Relaxed surfaces of Y3GaC (Pm-3m)

Miller indices refer to the conventional cell with roughly a = 4.9 Å. A slab's termination, or an adsorbate's site, needn't be the most stable one. Unless it was free, the lattice is the bulk crystal's, which may come from another functional.

A (100) slab with GaY beyond the crystal's formula (C2Ga3Y7), relaxed in r2SCAN:
12
Lattice="4.8547 0 0 0 4.8547 0 0 0 25.0095" pbc="T T F"
Y 2.427 2.427 7.754
Ga 0 0 8.196
Y 2.427 0 10.111
Y 0 2.427 10.111
C 2.427 2.427 10.052
Ga 0 0 12.505
Y 2.427 2.427 12.505
Y 2.427 0 14.898
Y 0 2.427 14.898
C 2.427 2.427 14.958
Ga 0 0 16.813
Y 2.427 2.427 17.256

A (100) slab with Ga4Y8 beyond the crystal's formula (C2Ga6Y14), relaxed in r2SCAN:
22
Lattice="4.8547 0 0 0 9.7095 0 0 0 25.0095" pbc="T T F"
Y 2.427 7.282 7.55
Y 2.427 2.427 7.691
Ga 0 4.934 8.116
Ga 0 9.63 8.116
C 2.427 2.427 10.04
Y 0 7.282 10.039
Y 2.427 0.004 10.051
Y 0 2.427 10.052
Y 2.427 4.85 10.051
Y 2.427 2.427 12.413
Ga 0 0 12.505
Ga 0 4.855 12.505
Y 2.427 7.282 12.597
Y 0 2.427 14.97
Y 2.427 4.859 14.958
Y 0 7.282 14.957
C 2.427 7.282 14.97
Y 2.427 9.705 14.958
Ga 0 0.079 16.894
Ga 0 4.776 16.894
Y 2.427 7.282 17.319
Y 2.427 2.427 17.46
